Relaxed structures from a DFT study of interstitial H near the interface of SiO2 on the polar faces of 4H-SiC

They can include metastable forms and reference structures, such as a clean host or a free molecule. Learned potentials proposed many of the starting structures, and made any amorphous part.

A periodic cell (C91H9O63Si120, charge -1), relaxed in r2SCAN:
283
Lattice="11.0972 0 0 -0.4268 11.089 0 -0.8096 0.6209 25.9901" pbc="T T T"
C 4.076 4.625 0.522
C 4.94 1.627 0.648
C 3.185 7.621 0.625
C 7.973 1.035 0.727
C 0.985 5.295 0.722
C 6.167 6.857 0.696
C 8.285 9.022 0.691
C 10.862 0.103 0.76
C 1.897 2.377 0.756
C 10.025 3.044 0.783
C 7.044 3.884 0.77
C 9.2 6.062 0.794
C 0.194 8.284 0.796
C 5.314 9.811 0.779
C 2.328 10.556 0.754
Si 3.638 2.893 1.233
Si 2.768 5.846 1.163
Si 6.605 2.169 1.336
Si 5.749 5.123 1.289
Si 7.865 7.314 1.335
Si 4.889 8.079 1.325
Si 1.907 8.813 1.333
Si 7.044 10.316 1.258
Si 1.47 0.656 1.371
Si 0.617 3.574 1.375
Si 8.751 4.313 1.373
Si -0.213 6.579 1.422
Si 9.993 9.492 1.366
Si 4.043 11.038 1.355
Si 9.645 1.358 1.485
C 2.761 5.839 3.122
C 6.605 2.146 3.227
C 3.63 2.891 3.162
C 5.741 5.106 3.192
C 7.887 7.313 3.223
C 4.889 8.067 3.212
C 1.915 8.8 3.225
C 7.045 10.307 3.183
C 4.045 11.03 3.236
C 1.478 0.663 3.254
C 9.612 1.382 3.322
C 0.629 3.604 3.256
C 8.747 4.353 3.251
C -0.21 6.567 3.279
C 10.009 9.515 3.251
Si 5.32 3.382 3.835
Si 2.351 4.121 3.814
Si 7.45 5.59 3.845
Si 4.459 6.336 3.816
Si 1.507 7.067 3.842
Si 6.603 8.566 3.826
Si 6.181 0.424 3.851
Si 3.194 1.173 3.85
Si 0.22 1.891 3.912
Si 8.309 2.629 3.878
Si 10.456 4.84 3.881
Si 9.592 7.798 3.877
Si 3.617 9.301 3.857
Si 0.628 10.021 3.87
Si 8.736 10.746 3.888
C 6.18 0.413 5.746
C 5.323 3.376 5.737
C 2.352 4.121 5.728
C 7.452 5.593 5.738
C 4.463 6.339 5.722
C 1.502 7.07 5.74
C 6.6 8.562 5.728
C 3.193 1.168 5.754
C 0.21 1.893 5.787
C 8.307 2.628 5.761
C 10.452 4.846 5.761
C 9.594 7.803 5.762
C 3.616 9.299 5.753
C 0.63 10.025 5.767
C 8.733 10.751 5.771
Si 1.49 0.664 6.397
Si 9.588 1.392 6.379
Si 6.596 2.134 6.371
Si 3.622 2.889 6.379
Si 0.648 3.625 6.374
Si 8.737 4.358 6.365
Si 5.74 5.108 6.354
Si 2.772 5.841 6.375
Si -0.208 6.575 6.365
Si 7.874 7.324 6.357
Si 4.894 8.063 6.364
Si 1.916 8.795 6.383
Si 10.019 9.528 6.393
Si 7.024 10.274 6.389
Si 4.046 11.022 6.384
C 8.739 4.357 8.242
C 5.736 5.111 8.237
C -0.205 6.581 8.241
C 7.871 7.332 8.233
C 1.487 0.668 8.286
C 9.585 1.39 8.252
C 6.591 2.125 8.254
C 3.623 2.884 8.277
C 0.652 3.627 8.252
C 2.768 5.841 8.272
C 4.896 8.064 8.259
C 1.914 8.796 8.272
C 10.018 9.534 8.277
C 7.022 10.278 8.281
C 4.043 11.019 8.28
Si 10.046 3.105 8.847
Si 7.001 3.857 8.834
Si 9.17 6.113 8.825
Si 7.882 0.916 8.915
Si 4.892 1.65 8.935
Si 1.918 2.4 8.919
Si 4.042 4.607 8.911
Si 1.06 5.346 8.905
Si 6.172 6.831 8.886
Si 3.197 7.567 8.911
Si 0.205 8.3 8.9
Si 8.303 9.046 8.904
Si 5.317 9.784 8.92
Si 2.34 10.522 8.913
Si -0.657 11.265 8.906
C 10.055 3.094 10.706
C 6.992 3.848 10.684
C 9.167 6.12 10.674
C 7.885 0.922 10.825
C 1.915 2.409 10.821
C 4.045 4.609 10.814
C 1.057 5.344 10.811
C 6.172 6.831 10.781
C 3.199 7.572 10.813
C 0.199 8.296 10.789
C 8.3 9.047 10.8
C 5.316 9.785 10.824
C 2.334 10.524 10.799
C -0.662 11.274 10.796
C 4.888 1.648 10.861
Si 8.738 4.354 11.106
Si 1.479 0.676 11.409
Si 0.608 3.621 11.45
Si 5.778 5.093 11.387
Si 2.772 5.847 11.445
Si -0.252 6.561 11.4
Si 7.887 7.3 11.394
Si 1.902 8.8 11.421
Si 10.018 9.543 11.403
Si 9.593 1.425 11.458
Si 6.613 2.163 11.454
Si 3.61 2.899 11.495
Si 4.907 8.062 11.465
Si 7.024 10.282 11.453
Si 4.028 10.997 11.484
C 8.744 4.338 12.829
C 1.481 0.678 13.26
C 5.822 5.081 13.262
C 2.792 5.863 13.338
C -0.281 6.534 13.3
C 7.904 7.272 13.289
C 1.88 8.797 13.294
C 10.019 9.559 13.27
C 7.019 10.285 13.344
C 9.589 1.451 13.435
C 6.625 2.177 13.382
C 3.593 2.917 13.447
C 0.57 3.625 13.389
C 4.922 8.057 13.403
C 4.021 10.978 13.404
Si 7.641 5.437 13.805
Si 8.361 2.879 13.89
Si 10.204 4.791 13.854
Si 4.56 6.3 13.919
Si 1.429 7.069 13.897
Si 9.6 7.816 13.859
Si 0.621 10.049 13.891
Si 8.732 10.776 13.948
Si 6.162 0.437 13.99
Si 3.165 1.147 13.965
Si 0.234 1.878 13.993
Si 5.355 3.416 13.962
Si 2.259 4.194 14.012
Si 6.663 8.527 13.974
Si 3.556 9.212 14.045
C 8.727 4.406 15.155
H 1.271 7.138 15.343
O 4.811 6.174 15.54
O 9.536 7.945 15.488
O 0.665 10.227 15.532
O 6.012 0.489 15.6
O 2.955 1.026 15.592
O 0.44 1.679 15.646
O 5.529 3.635 15.585
O 2.012 4.485 15.6
O 6.985 8.559 15.604
O 8.735 10.509 15.576
O 3.319 8.922 15.655
Si 1.526 0.56 16.233
H 8.707 4.446 16.242
Si 8.481 9 16.153
Si 5.186 4.922 16.52
H 10.403 1.908 17.148
Si 2.376 5.08 17.078
O 2.439 6.715 17.083
Si 3.053 8.216 17.122
Si 6.123 0.788 17.184
O 7.351 1.816 17.371
O 3.877 4.558 17.371
O 6.259 5.303 17.655
O 8.74 8.93 17.718
O 4.772 1.458 17.783
O 4.511 8.18 17.805
O 6.02 10.421 17.845
O 1.207 11.497 17.826
O 9.933 1.534 17.903
O 2.05 9.089 18.049
O 1.444 4.435 18.173
Si 8.548 2.164 18.405
O 8.659 3.783 18.542
Si 5.539 9.091 18.642
O 8.903 6.468 18.76
Si 1.441 10.31 18.935
Si 8.354 7.979 18.971
O 6.744 8.099 19.059
Si 4.39 2.283 19.167
Si 5.811 5.036 19.244
O 2.875 2.737 19.295
O 5.447 3.478 19.376
Si 8.625 5.061 19.545
O 0.014 9.997 19.614
H 4.748 5.938 19.676
O 8.164 1.424 19.793
Si 1.712 3.9 19.779
O 4.821 9.605 19.978
H 0.845 5.117 20.148
O 7.133 5.252 20.151
O 2.449 10.629 20.179
O 4.836 1.217 20.315
O 0.489 2.855 20.276
O 9.008 8.592 20.301
O 9.646 4.8 20.745
Si 3.999 10.8 20.671
Si 10.082 9.68 20.82
O 2.675 4.412 21.152
Si 8.675 1.158 21.299
Si -0.526 3.58 21.315
O 9.256 10.969 21.344
O 9.491 2.456 21.798
O 1.183 6.701 21.813
O -0.195 8.997 22.042
O 7.335 0.898 22.209
Si 1.692 5.178 22.185
O 4.483 10.674 22.22
O 0.369 4.24 22.532
Si 0.253 7.62 22.744
Si 5.606 11.504 23.055
O 10.009 6.791 23.189
O 2.458 5.485 23.623
O 5.226 1.543 23.857
O 8.833 4.467 24.111
O 1.129 7.959 24.079
O 9.8 2.038 24.34
O 4.158 3.702 24.25
O 5.071 5.989 24.316
O 3.951 8.196 24.268
O 6.695 8.225 24.283
O 2.421 10.13 24.345
O 8.71 10.382 24.331
O 6.149 10.621 24.292
O 0.011 11.218 24.336
O 2.618 1.598 24.376
Si 9.624 5.874 24.45
Si 3.67 5.166 24.618
Si 4.081 2.204 24.748
Si 5.326 7.507 24.814
Si 2.454 8.568 24.763
Si 7.32 9.663 24.823
Si 1.511 11.322 24.898
Si 9.646 11.622 24.883
Si 8.814 3.124 25.04
O 7.464 2.135 25.32
O -0.076 5.644 25.289
O 8.595 6.779 25.341
H 1.009 3.014 25.651
H 6.258 4.495 25.665
H -0.63 8.856 25.691
H 4.47 10.444 25.676

A periodic cell (C91H9O63Si120, charge -1), relaxed in r2SCAN:
283
Lattice="11.0972 0 0 -0.4268 11.089 0 -0.8096 0.6209 25.9901" pbc="T T T"
C 4.052 4.63 0.498
C 4.924 1.631 0.64
C 3.156 7.615 0.608
C 10.845 0.101 0.749
C 7.956 1.033 0.727
C 0.965 5.293 0.722
C 6.148 6.856 0.69
C 8.269 9.018 0.694
C 1.88 2.373 0.751
C 10.011 3.038 0.778
C 7.026 3.881 0.767
C 9.178 6.059 0.8
C 0.175 8.28 0.795
C 5.297 9.808 0.772
C 2.312 10.552 0.751
Si 3.619 2.893 1.225
Si 2.745 5.846 1.162
Si 6.59 2.166 1.337
Si 5.73 5.122 1.282
Si 7.845 7.312 1.339
Si 4.865 8.076 1.316
Si 1.888 8.809 1.331
Si 7.027 10.311 1.258
Si 1.452 0.651 1.367
Si 0.599 3.57 1.374
Si 8.734 4.307 1.374
Si -0.233 6.576 1.427
Si 9.976 9.491 1.364
Si 4.027 11.036 1.351
Si 9.629 1.353 1.483
C 2.744 5.833 3.119
C 6.588 2.14 3.227
C 3.613 2.889 3.156
C 5.722 5.101 3.186
C 7.868 7.307 3.224
C 4.869 8.061 3.205
C 1.898 8.794 3.223
C 9.993 9.51 3.249
C 7.027 10.301 3.182
C 4.028 11.026 3.232
C 1.461 0.657 3.251
C 9.596 1.376 3.321
C 0.613 3.598 3.255
C 8.73 4.346 3.251
C -0.228 6.561 3.281
Si 3.178 1.167 3.849
Si 5.303 3.376 3.835
Si 2.334 4.115 3.815
Si 7.432 5.583 3.845
Si 4.442 6.33 3.815
Si 1.49 7.061 3.844
Si 6.583 8.559 3.826
Si 6.165 0.418 3.853
Si 0.203 1.884 3.913
Si 8.293 2.621 3.881
Si 10.438 4.833 3.884
Si 9.574 7.793 3.88
Si 3.599 9.296 3.856
Si 0.612 10.015 3.872
Si 8.719 10.739 3.89
C 6.163 0.404 5.747
C 5.306 3.368 5.737
C 2.336 4.113 5.728
C 7.436 5.582 5.739
C 4.447 6.331 5.721
C 1.486 7.061 5.741
C 6.582 8.552 5.729
C 3.177 1.16 5.753
C 0.194 1.884 5.788
C 8.29 2.619 5.763
C 10.436 4.837 5.763
C 9.577 7.795 5.764
C 3.6 9.291 5.753
C 0.614 10.017 5.768
C 8.717 10.742 5.772
Si 1.474 0.655 6.401
Si 9.572 1.382 6.385
Si 6.579 2.124 6.375
Si 3.606 2.88 6.383
Si 0.632 3.616 6.379
Si 8.721 4.348 6.37
Si 5.723 5.098 6.357
Si 2.755 5.832 6.379
Si -0.224 6.566 6.369
Si 7.857 7.314 6.36
Si 4.877 8.054 6.368
Si 1.9 8.786 6.387
Si 10.003 9.519 6.397
Si 7.008 10.264 6.393
Si 4.03 11.013 6.388
C 8.724 4.343 8.246
C 5.72 5.099 8.24
C -0.22 6.569 8.244
C 7.855 7.319 8.236
C 1.472 0.657 8.29
C 9.57 1.377 8.257
C 6.575 2.113 8.258
C 3.607 2.873 8.282
C 0.636 3.615 8.257
C 2.752 5.829 8.276
C 4.879 8.052 8.263
C 1.9 8.784 8.277
C 10.004 9.522 8.28
C 7.008 10.266 8.285
C 4.028 11.007 8.284
Si 6.986 3.845 8.84
Si 9.155 6.1 8.831
Si 7.868 0.903 8.922
Si 4.876 1.638 8.942
Si 1.902 2.388 8.927
Si 10.032 3.091 8.857
Si 4.027 4.596 8.919
Si 1.045 5.333 8.913
Si 6.157 6.819 8.892
Si 3.181 7.553 8.92
Si 0.19 8.288 8.906
Si 8.29 9.033 8.91
Si 5.303 9.771 8.927
Si 2.325 10.51 8.919
Si -0.672 11.252 8.915
C 10.042 3.076 10.718
C 6.977 3.834 10.689
C 9.154 6.103 10.677
C 7.871 0.906 10.832
C 1.899 2.395 10.829
C 4.03 4.596 10.822
C 1.043 5.328 10.82
C 6.157 6.816 10.786
C 3.184 7.554 10.823
C 0.185 8.281 10.795
C 8.289 9.031 10.802
C 5.304 9.769 10.829
C 2.321 10.51 10.806
C -0.676 11.258 10.805
C 4.872 1.636 10.868
Si 8.724 4.338 11.114
Si 1.464 0.66 11.418
Si 5.764 5.079 11.398
Si -0.266 6.546 11.408
Si 7.874 7.283 11.4
Si 1.888 8.785 11.431
Si 10.005 9.528 11.416
Si 9.577 1.405 11.476
Si 6.598 2.149 11.461
Si 3.592 2.888 11.504
Si 0.595 3.607 11.466
Si 2.755 5.829 11.462
Si 4.893 8.046 11.477
Si 7.014 10.263 11.461
Si 4.017 10.982 11.49
C 8.729 4.318 12.836
C 1.47 0.662 13.269
C 5.806 5.065 13.274
C -0.295 6.516 13.303
C 7.892 7.252 13.285
C 1.869 8.781 13.302
C 10.011 9.54 13.282
C 7.013 10.258 13.346
C 6.611 2.161 13.386
C 0.555 3.61 13.416
C 2.772 5.843 13.363
C 4.908 8.038 13.413
C 4.016 10.963 13.409
C 9.573 1.423 13.461
C 3.572 2.908 13.456
Si 7.628 5.423 13.812
Si 8.347 2.861 13.902
Si 10.184 4.778 13.866
Si 4.542 6.283 13.933
Si 1.409 7.056 13.907
Si 9.584 7.796 13.872
Si 0.61 10.032 13.904
Si 6.166 0.412 13.984
Si 3.16 1.134 13.96
Si 0.219 1.857 14.007
Si 5.336 3.396 13.967
Si 6.656 8.502 13.99
Si 8.718 10.734 13.989
Si 2.236 4.182 14.057
Si 3.545 9.197 14.054
C 8.706 4.395 15.162
H 1.251 7.126 15.353
O 9.53 7.898 15.489
O 0.681 10.217 15.545
O 6.069 0.452 15.594
O 2.97 1.028 15.588
O 5.478 3.603 15.594
O 4.768 6.144 15.557
O 6.969 8.506 15.606
O 8.715 10.434 15.603
O 0.444 1.659 15.661
O 1.986 4.47 15.672
O 3.299 8.921 15.666
Si 1.55 0.549 16.233
H 8.688 4.444 16.247
Si 8.467 8.912 16.23
Si 5.173 4.896 16.528
H 10.415 1.676 17.109
Si 2.384 5.12 17.121
O 2.401 6.739 17.116
Si 3.035 8.243 17.145
Si 6.228 0.726 17.173
O 7.45 1.762 17.372
O 3.87 4.569 17.422
O 6.301 5.243 17.61
O 4.877 1.438 17.749
O 1.709 0.454 17.825
O 4.478 8.186 17.83
O 8.694 8.811 17.763
O 10.019 1.397 17.944
O 6.051 10.371 17.853
O 2.028 9.112 18.073
O 1.502 4.532 18.344
Si 8.66 2.12 18.398
O 8.892 3.727 18.448
O 9.03 6.453 18.465
Si 5.603 9.015 18.644
O 6.73 7.958 18.993
Si 1.523 10.378 18.96
Si 4.586 2.208 19.152
Si 5.988 5.016 19.226
Si 8.384 7.894 19.204
O 3.023 2.586 19.342
Si 8.838 5.114 19.337
O 5.499 3.486 19.38
Si 1.9 3.685 19.687
H 4.976 5.929 19.747
O 8.228 1.469 19.821
O 0.155 10.196 19.756
O 7.369 5.073 20.038
O 4.939 9.54 20.019
O 8.852 9.263 20.083
O 2.616 10.694 20.131
O 5.067 1.173 20.292
O 0.567 2.965 20.269
O 9.966 4.963 20.498
H 8.395 7.171 20.529
Si 4.154 10.771 20.661
Si 10.062 9.934 20.821
O 2.437 4.691 20.88
Si 8.718 1.305 21.344
Si -0.501 3.7 21.27
O 9.457 11.281 21.523
O 1.068 6.774 21.735
O 9.429 2.71 21.753
O -0.359 9.032 22.015
Si 1.652 5.32 22.158
O 4.571 10.7 22.232
O 7.392 1.012 22.265
O 0.406 4.31 22.499
Si 0.144 7.688 22.704
Si 5.658 11.565 23.076
O 9.963 6.793 23.189
O 2.533 5.578 23.503
O 5.23 1.592 23.852
O 1.09 7.985 24.012
O 8.827 4.466 24.114
O 4.055 3.704 24.208
O 9.767 2.022 24.304
O 5.085 5.977 24.316
O 3.913 8.155 24.258
O 6.659 8.25 24.275
O 2.415 10.123 24.34
O 8.715 10.352 24.336
O 6.175 10.676 24.318
O 0.004 11.217 24.332
O 2.613 1.581 24.365
Si 9.596 5.883 24.456
Si 3.663 5.189 24.594
Si 4.062 2.211 24.743
Si 2.416 8.556 24.738
Si 5.308 7.507 24.808
Si 7.312 9.667 24.828
Si 1.502 11.312 24.897
Si 9.633 11.612 24.866
Si 8.803 3.116 25.034
O 7.45 2.135 25.322
O -0.091 5.666 25.281
O 8.558 6.777 25.345
H 0.989 3.007 25.646
H 6.247 4.489 25.663
H -0.652 8.85 25.69
H 4.455 10.443 25.669

A periodic cell (C91H9O63Si120, charge +1), relaxed in r2SCAN:
283
Lattice="11.0972 0 0 -0.4268 11.089 0 -0.8096 0.6209 25.9901" pbc="T T T"
C 4.068 4.638 0.507
C 4.937 1.637 0.647
C 3.178 7.628 0.631
C 7.966 1.043 0.736
C 0.978 5.303 0.728
C 6.165 6.865 0.701
C 8.283 9.03 0.702
C 10.856 0.115 0.76
C 1.892 2.384 0.758
C 10.02 3.054 0.781
C 7.039 3.892 0.778
C 9.188 6.068 0.817
C 0.189 8.291 0.802
C 5.309 9.818 0.783
C 2.323 10.562 0.755
Si 3.631 2.901 1.236
Si 2.76 5.856 1.173
Si 6.602 2.177 1.349
Si 5.746 5.132 1.298
Si 4.885 8.088 1.336
Si 1.901 8.82 1.344
Si 7.039 10.323 1.273
Si 1.466 0.664 1.379
Si 0.612 3.581 1.383
Si 8.742 4.319 1.393
Si -0.219 6.587 1.436
Si 7.86 7.324 1.355
Si 9.99 9.502 1.378
Si 4.039 11.045 1.362
Si 9.638 1.367 1.495
C 2.756 5.845 3.127
C 6.6 2.153 3.236
C 3.625 2.9 3.163
C 5.734 5.114 3.197
C 7.881 7.321 3.236
C 4.884 8.074 3.219
C 1.91 8.807 3.232
C 7.04 10.313 3.193
C 4.04 11.038 3.241
C 1.474 0.67 3.259
C 9.607 1.39 3.33
C 0.624 3.611 3.262
C 8.741 4.357 3.264
C -0.216 6.574 3.289
C 10.006 9.523 3.259
Si 5.315 3.388 3.844
Si 2.346 4.128 3.822
Si 4.454 6.343 3.825
Si 6.597 8.573 3.839
Si 6.176 0.431 3.861
Si 3.19 1.18 3.857
Si 0.216 1.897 3.92
Si 8.304 2.634 3.891
Si 10.451 4.846 3.893
Si 7.444 5.596 3.857
Si 1.502 7.074 3.852
Si 9.588 7.806 3.89
Si 3.612 9.309 3.866
Si 0.624 10.029 3.881
Si 8.732 10.753 3.899
C 5.318 3.383 5.747
C 2.348 4.127 5.736
C 7.447 5.598 5.75
C 4.459 6.345 5.732
C 6.595 8.567 5.74
C 6.175 0.419 5.756
C 3.189 1.175 5.762
C 0.206 1.899 5.797
C 8.302 2.634 5.774
C 10.448 4.852 5.773
C 1.498 7.075 5.75
C 9.59 7.81 5.774
C 3.612 9.306 5.762
C 0.626 10.032 5.777
C 8.729 10.757 5.782
Si 1.486 0.671 6.406
Si 9.584 1.398 6.39
Si 6.591 2.14 6.38
Si 3.618 2.895 6.388
Si 0.645 3.631 6.384
Si 8.733 4.363 6.377
Si 5.735 5.113 6.364
Si 2.767 5.846 6.384
Si -0.211 6.581 6.375
Si 7.87 7.33 6.367
Si 4.889 8.069 6.373
Si 1.912 8.8 6.392
Si 10.016 9.534 6.402
Si 7.02 10.28 6.398
Si 4.041 11.028 6.392
C 7.867 7.336 8.246
C 1.483 0.674 8.299
C 9.582 1.395 8.266
C 6.586 2.131 8.267
C 3.618 2.889 8.291
C 0.649 3.632 8.266
C 8.736 4.362 8.258
C 5.732 5.115 8.251
C 2.764 5.845 8.286
C -0.208 6.586 8.255
C 4.891 8.068 8.272
C 1.911 8.801 8.286
C 10.016 9.539 8.29
C 7.019 10.284 8.293
C 4.039 11.025 8.292
Si 6.997 3.862 8.845
Si 9.167 6.118 8.835
Si 7.879 0.922 8.92
Si 4.887 1.656 8.942
Si 1.914 2.405 8.93
Si 10.044 3.111 8.858
Si 4.038 4.612 8.922
Si 1.057 5.35 8.916
Si 6.169 6.835 8.894
Si 3.192 7.57 8.921
Si 0.202 8.305 8.908
Si 8.301 9.05 8.91
Si 5.313 9.788 8.925
Si 2.336 10.527 8.921
Si -0.659 11.269 8.915
C 10.055 3.1 10.724
C 6.989 3.853 10.701
C 9.165 6.124 10.689
C 7.882 0.927 10.837
C 1.911 2.413 10.842
C 4.041 4.614 10.835
C 1.055 5.347 10.832
C 6.17 6.834 10.797
C 3.195 7.572 10.832
C 0.197 8.3 10.805
C 8.3 9.049 10.811
C 5.313 9.789 10.835
C 2.33 10.528 10.814
C -0.664 11.276 10.815
C 4.884 1.655 10.877
Si 8.736 4.359 11.115
Si 1.476 0.679 11.422
Si 5.774 5.097 11.398
Si -0.254 6.565 11.407
Si 7.885 7.304 11.399
Si 1.9 8.804 11.429
Si 10.017 9.545 11.411
Si 7.023 10.284 11.447
Si 9.591 1.43 11.458
Si 6.609 2.168 11.458
Si 3.605 2.905 11.506
Si 0.609 3.626 11.465
Si 2.767 5.848 11.462
Si 4.904 8.065 11.468
Si 4.024 11.003 11.484
C 8.742 4.344 12.844
C 1.479 0.68 13.286
C 5.816 5.085 13.287
C -0.282 6.537 13.319
C 7.902 7.276 13.307
C 1.88 8.8 13.31
C 10.017 9.558 13.294
C 7.023 10.284 13.345
C 9.588 1.458 13.447
C 6.622 2.18 13.401
C 0.571 3.63 13.431
C 2.785 5.862 13.375
C 4.919 8.061 13.419
C 4.021 10.985 13.411
C 3.587 2.923 13.476
Si 7.635 5.442 13.811
Si 8.357 2.88 13.893
Si 10.202 4.794 13.864
Si 4.553 6.306 13.93
Si 1.425 7.077 13.908
Si 9.598 7.812 13.866
Si 0.623 10.048 13.905
Si 8.732 10.787 13.937
Si 6.168 0.431 13.97
Si 3.167 1.151 13.976
Si 0.229 1.878 14.008
Si 5.349 3.416 13.974
Si 6.657 8.532 13.971
Si 3.558 9.224 14.04
Si 2.256 4.197 14.054
C 8.72 4.41 15.166
H 1.263 7.15 15.357
O 9.527 7.93 15.521
O 6.046 0.426 15.592
O 2.966 1.032 15.614
O 5.51 3.631 15.616
O 4.786 6.179 15.569
O 6.981 8.575 15.62
O 0.675 10.213 15.559
O 8.739 10.535 15.583
O 0.428 1.661 15.678
O 2.026 4.476 15.684
O 3.332 8.955 15.667
Si 8.476 9.028 16.119
Si 1.539 0.55 16.235
H 8.686 4.424 16.254
Si 5.192 4.93 16.521
Si 6.216 0.755 17.142
H 10.414 1.71 17.083
Si 2.418 5.142 17.111
O 2.432 6.76 17.118
Si 3.074 8.254 17.115
O 7.467 1.768 17.3
O 3.906 4.605 17.455
O 6.294 5.31 17.653
O 8.771 8.956 17.703
O 1.651 0.426 17.843
O 4.907 1.489 17.763
H 9.461 6.426 17.805
O 4.541 8.173 17.796
O 6.08 10.415 17.883
O 10.039 1.53 17.96
O 2.104 9.116 18.089
O 1.502 4.6 18.337
Si 8.613 2.106 18.376
O 8.708 3.753 18.521
O 8.954 6.475 18.634
Si 5.534 9.095 18.645
Si 8.34 8.111 18.974
Si 1.484 10.341 18.952
O 6.757 8.093 19.079
Si 4.58 2.242 19.164
Si 5.858 5.075 19.235
O 3.019 2.636 19.285
O 5.529 3.512 19.44
Si 8.675 4.973 19.545
O 0.063 10.001 19.65
Si 1.9 3.725 19.661
H 4.822 5.973 19.726
O 8.157 1.441 19.774
O 4.82 9.573 19.99
O 7.231 5.343 20.104
O 0.539 3.014 20.191
O 2.492 10.704 20.189
O 4.977 1.183 20.307
O 9.09 8.534 20.296
O 9.805 4.87 20.653
Si 4.044 10.793 20.698
Si -0.976 9.691 20.845
O 2.445 4.672 20.884
Si 8.662 1.157 21.285
Si -0.486 3.589 21.316
O 9.233 10.962 21.289
O 9.53 2.47 21.703
O 1.044 6.702 21.755
O -0.218 9.028 22.096
O 7.348 0.936 22.209
Si 1.669 5.265 22.19
O 4.519 10.682 22.237
O 0.427 4.223 22.501
Si 0.203 7.633 22.785
Si 5.624 11.534 23.088
O 9.966 6.795 23.204
O 2.544 5.533 23.514
O 5.229 1.591 23.834
O 8.845 4.458 24.088
O 1.155 7.91 24.06
O 4.096 3.706 24.217
O 9.767 2.033 24.305
O 5.091 5.993 24.312
O 3.945 8.184 24.27
O 6.684 8.253 24.275
O 2.386 10.114 24.328
O 8.714 10.381 24.326
O 6.168 10.658 24.311
O 0.004 11.244 24.326
O 2.63 1.58 24.36
Si 9.59 5.877 24.481
Si 3.689 5.184 24.62
Si 4.075 2.213 24.757
Si 5.331 7.516 24.826
Si 2.454 8.564 24.778
Si 7.325 9.673 24.843
Si 1.504 11.32 24.905
Si 9.639 11.63 24.89
Si 8.805 3.123 25.047
O 7.454 2.14 25.325
O -0.089 5.673 25.284
O 8.542 6.758 25.354
H 1.002 3.017 25.653
H 6.262 4.501 25.673
H -0.641 8.867 25.696
H 4.466 10.448 25.68
